Relaxed structures: I4/mmm Ba4Sb2O(001) on F-43m BeS(100)

4 cells of Ba4Sb2O(001) on 10 of BeS(100), with [100] along [02-1]; the film is strained by +3.6% and +3.6% in the plane and −2.0% along its normal. The learned potential PET-MAD placed the film on the substrate, for up to three pairs of terminations. DFT then relaxed up to 6 Å on each side of the interface, with the rest of the substrate held and the rest of the film rigid, and the same atoms of each slab alone.

The interface (48 Ba, 80 Be, 12 O, 80 S and 24 Sb atoms), relaxed in r2SCAN+rVV10:
244
Lattice="-3.4399 10.3196 0 -10.3196 -3.4399 0 0 0 60.48" pbc="T T F"
S -6.883 -1.716 6.976
S -10.322 1.724 6.976
S -3.443 1.724 6.976
S -6.883 5.164 6.976
S -3.443 8.604 6.976
Be -8.174 -1.722 8.4
Be -5.594 -1.722 8.401
Be -11.614 1.718 8.4
Be -9.034 1.718 8.401
Be -4.734 1.718 8.4
Be -2.154 1.718 8.401
Be -12.473 5.158 8.401
Be -8.174 5.158 8.4
Be -5.594 5.158 8.401
Be -4.734 8.598 8.4
S -8.6 -0.002 9.492
S -5.164 -0.002 9.493
S -1.72 -0.002 9.492
S -12.04 3.438 9.492
S -8.604 3.438 9.493
S -5.16 3.438 9.492
S -1.725 3.438 9.493
S -12.044 6.878 9.493
S -8.6 6.878 9.492
S -5.164 6.878 9.493
Be -10.322 -3.418 10.719
Be -10.322 -0.024 10.714
Be -6.882 0.022 10.719
Be -3.442 -0.024 10.714
Be -6.882 3.416 10.714
Be -10.322 3.462 10.719
Be -3.442 3.462 10.719
Be -10.322 6.855 10.714
Be -6.882 6.901 10.719
Be -3.442 6.855 10.714
S -10.319 -1.719 11.935
S -6.879 -1.723 11.912
S -10.319 1.717 11.912
S -6.88 1.721 11.935
S -3.44 1.717 11.912
S -10.319 5.161 11.935
S -6.879 5.157 11.912
S -3.44 5.16 11.935
S -6.88 8.6 11.935
S -3.44 8.597 11.912
Be -8.6 -1.72 13.132
Be -5.16 -1.72 13.132
Be -8.6 1.72 13.132
Be -5.16 1.72 13.132
Be -1.72 1.72 13.132
Be -12.04 5.16 13.132
Be -8.6 5.16 13.132
Be -5.16 5.16 13.132
Be -1.72 5.16 13.132
Be -5.16 8.6 13.132
S -8.6 0 14.348
S -5.16 0 14.348
S -1.72 0 14.348
S -12.04 3.44 14.348
S -8.6 3.44 14.348
S -5.16 3.44 14.348
S -1.72 3.44 14.348
S -12.04 6.88 14.348
S -8.6 6.88 14.348
S -5.16 6.88 14.348
Be -10.32 0 15.564
Be -6.88 0 15.564
Be -3.44 0 15.564
Be 0 0 15.564
Be -10.32 3.44 15.564
Be -6.88 3.44 15.564
Be -3.44 3.44 15.564
Be -10.32 6.88 15.564
Be -6.88 6.88 15.564
Be -3.44 6.88 15.564
S -10.32 -1.72 16.78
S -6.88 -1.72 16.78
S -10.32 1.72 16.78
S -6.88 1.72 16.78
S -3.44 1.72 16.78
S -10.32 5.16 16.78
S -6.88 5.16 16.78
S -3.44 5.16 16.78
S -6.88 8.6 16.78
S -3.44 8.6 16.78
Be -8.6 -1.72 17.997
Be -5.16 -1.72 17.997
Be -8.6 1.72 17.997
Be -5.16 1.72 17.997
Be -1.72 1.72 17.997
Be -12.04 5.16 17.997
Be -8.6 5.16 17.997
Be -5.16 5.16 17.997
Be -1.72 5.16 17.997
Be -5.16 8.6 17.997
S -8.6 0 19.213
S -5.16 0 19.213
S -1.72 0 19.213
S -12.04 3.44 19.213
S -8.6 3.44 19.213
S -5.16 3.44 19.213
S -1.72 3.44 19.213
S -12.04 6.88 19.213
S -8.6 6.88 19.213
S -5.16 6.88 19.213
Be -10.32 0 20.429
Be -6.88 0 20.429
Be -3.44 0 20.429
Be 0 0 20.429
Be -10.32 3.44 20.429
Be -6.88 3.44 20.429
Be -3.44 3.44 20.429
Be -10.32 6.88 20.429
Be -6.88 6.88 20.429
Be -3.44 6.88 20.429
S -6.879 -1.717 21.644
S -10.317 1.718 21.642
S -3.439 1.719 21.633
S -10.326 5.159 21.648
S -6.879 5.162 21.634
S -3.444 8.597 21.638
S -10.307 -1.721 21.658
S -6.885 1.722 21.655
S -3.438 5.157 21.657
S -6.884 8.6 21.668
Be -1.729 1.709 22.848
Be -8.592 5.168 22.848
Be -8.574 -1.716 22.885
Be -5.186 -1.708 22.877
Be -12.019 1.703 22.864
Be -8.616 1.723 22.874
Be -5.147 1.725 22.851
Be -12.057 5.151 22.863
Be -5.177 5.164 22.856
Be -5.141 8.593 22.867
S -8.581 0.014 24.123
S -5.172 0.032 24.11
S -1.715 -0.002 24.088
S -12.067 3.424 24.09
S -5.161 3.444 24.08
S -1.694 3.409 24.086
S -8.623 3.463 24.081
S -12.026 6.862 24.092
S -8.599 6.874 24.09
S -5.16 6.869 24.116
Be -10.303 -2.99 25.146
Be -6.903 3.048 25.137
Be -3.417 3.845 25.128
Be -10.36 3.913 25.126
Be -10.308 6.378 25.145
Be -10.292 -0.505 25.167
Be -3.441 -0.409 25.151
Be -6.879 0.522 25.205
Be -3.445 6.412 25.198
Be -6.892 7.295 25.174
S -3.361 5.088 26.641
S -6.95 8.616 26.607
S -10.297 -1.762 26.67
S -6.897 1.832 26.681
S -10.339 5.13 26.672
Ba -9.446 2.486 28.819
Ba -11.763 7.121 28.931
Ba -4.71 3.69 29.184
Ba -6.247 8.922 29.674
Sb -6.356 0.386 30.126
Sb -1.19 2.019 30.136
Sb -7.927 5.415 30.068
Sb -2.807 7.323 30.07
Ba -1.967 4.685 32.428
Ba -8.945 8.04 32.439
O -6.314 8.922 32.401
Ba -8.9 -0.485 32.467
Ba -3.747 1.233 32.522
Ba -7.18 2.917 32.545
Ba -10.578 4.637 32.49
Ba -5.405 6.32 32.498
Ba -3.663 9.815 32.54
O -4.567 3.783 32.733
O -11.46 7.227 32.825
O -9.746 2.074 32.875
Sb -6.297 0.345 34.898
Sb -1.137 2.065 34.898
Sb -8.017 5.505 34.898
Sb -2.857 7.225 34.898
Ba -9.738 2.066 35.48
Ba -4.578 3.785 35.48
Ba -11.458 7.225 35.48
Ba -6.298 8.945 35.48
Ba -6.299 0.345 38.381
Ba -1.139 2.065 38.381
Ba -8.019 5.505 38.381
Ba -2.859 7.225 38.381
Sb -9.736 2.065 38.962
Sb -4.576 3.785 38.962
Sb -11.456 7.225 38.962
Sb -6.296 8.945 38.962
Ba -8.876 -0.516 41.397
O -6.297 0.346 41.396
Ba -3.716 1.204 41.397
O -1.137 2.066 41.396
Ba -7.158 2.926 41.397
Ba -10.596 4.644 41.397
Ba -1.998 4.646 41.397
O -8.017 5.506 41.396
Ba -5.436 6.364 41.397
O -2.857 7.226 41.396
Ba -8.878 8.086 41.397
Ba -3.718 9.806 41.397
Sb -9.736 2.065 43.833
Sb -4.577 3.785 43.833
Sb -11.456 7.225 43.833
Sb -6.297 8.945 43.833
Ba -6.298 0.345 44.415
Ba -1.138 2.066 44.415
Ba -8.018 5.505 44.415
Ba -2.858 7.225 44.415
Ba -9.739 2.065 47.316
Ba -4.579 3.785 47.316
Ba -11.459 7.225 47.316
Ba -6.299 8.945 47.316
Sb -6.296 0.345 47.897
Sb -1.136 2.065 47.897
Sb -8.016 5.505 47.897
Sb -2.856 7.225 47.897
Ba -8.874 -0.513 50.448
Ba -3.714 1.207 50.448
Ba -7.155 2.922 50.45
Ba -10.594 4.647 50.448
Ba -1.995 4.642 50.45
Ba -5.434 6.367 50.448
Ba -8.875 8.082 50.45
Ba -3.715 9.802 50.45
O -9.733 2.066 50.735
O -4.573 3.786 50.735
O -11.453 7.226 50.735
O -6.293 8.946 50.735
Sb -6.295 0.343 52.788
Sb -1.135 2.063 52.788
Sb -8.015 5.503 52.788
Sb -2.855 7.222 52.788
Ba -9.738 2.062 53.326
Ba -4.578 3.782 53.326
Ba -11.458 7.222 53.326
Ba -6.298 8.942 53.326

The strained slab of I4/mmm Ba4Sb2O(001) alone (48 Ba, 12 O and 24 Sb atoms), relaxed in r2SCAN+rVV10:
84
Lattice="-3.4399 10.3196 0 -10.3196 -3.4399 0 0 0 38.4" pbc="T T F"
Ba -9.74 2.056 7.294
Ba -4.578 3.777 7.293
Ba -11.46 7.217 7.293
Ba -6.302 8.934 7.294
Sb -6.298 0.336 7.79
Sb -1.138 2.057 7.79
Sb -8.017 5.497 7.79
Sb -2.858 7.216 7.79
O -9.737 2.057 9.885
O -4.577 3.777 9.886
O -11.458 7.216 9.886
O -6.298 8.936 9.885
Ba -8.879 -0.522 10.15
Ba -3.719 1.198 10.149
Ba -7.159 2.916 10.147
Ba -10.599 4.638 10.149
Ba -1.999 4.636 10.149
Ba -8.879 8.076 10.149
Ba -3.719 9.796 10.147
Ba -5.438 6.357 10.15
Sb -6.298 0.337 12.704
Sb -1.138 2.057 12.704
Sb -8.018 5.497 12.704
Sb -2.858 7.217 12.704
Ba -9.739 2.057 13.286
Ba -4.579 3.777 13.286
Ba -11.459 7.217 13.286
Ba -6.299 8.937 13.286
Ba -6.3 0.337 16.187
Ba -1.14 2.057 16.187
Ba -8.02 5.497 16.187
Ba -2.86 7.217 16.187
Sb -9.737 2.057 16.768
Sb -4.577 3.777 16.768
Sb -11.457 7.217 16.768
Sb -6.297 8.937 16.768
Ba -8.877 -0.524 19.203
O -6.298 0.338 19.202
Ba -3.717 1.196 19.203
O -1.138 2.058 19.202
Ba -7.159 2.918 19.204
Ba -10.597 4.636 19.203
Ba -1.999 4.638 19.204
O -8.018 5.498 19.202
Ba -5.437 6.356 19.203
O -2.858 7.218 19.202
Ba -8.879 8.078 19.204
Ba -3.719 9.798 19.204
Sb -9.738 2.057 21.639
Sb -4.578 3.777 21.639
Sb -11.457 7.217 21.639
Sb -6.298 8.937 21.639
Ba -6.299 0.337 22.221
Ba -1.139 2.057 22.221
Ba -8.019 5.497 22.221
Ba -2.859 7.217 22.221
Ba -9.739 2.057 25.122
Ba -4.58 3.777 25.122
Ba -11.46 7.217 25.122
Ba -6.3 8.937 25.122
Sb -6.297 0.337 25.703
Sb -1.137 2.057 25.703
Sb -8.017 5.497 25.703
Sb -2.857 7.217 25.703
Ba -8.875 -0.521 28.254
Ba -3.715 1.199 28.254
Ba -7.156 2.914 28.256
Ba -10.595 4.639 28.254
Ba -1.996 4.634 28.256
Ba -5.435 6.359 28.254
Ba -8.876 8.074 28.256
Ba -3.716 9.794 28.256
O -9.734 2.058 28.541
O -4.574 3.778 28.541
O -11.454 7.218 28.541
O -6.294 8.938 28.541
Sb -6.296 0.334 30.594
Sb -1.136 2.054 30.594
Sb -8.016 5.494 30.594
Sb -2.856 7.214 30.594
Ba -9.739 2.054 31.132
Ba -4.579 3.774 31.132
Ba -11.459 7.214 31.132
Ba -6.299 8.934 31.132
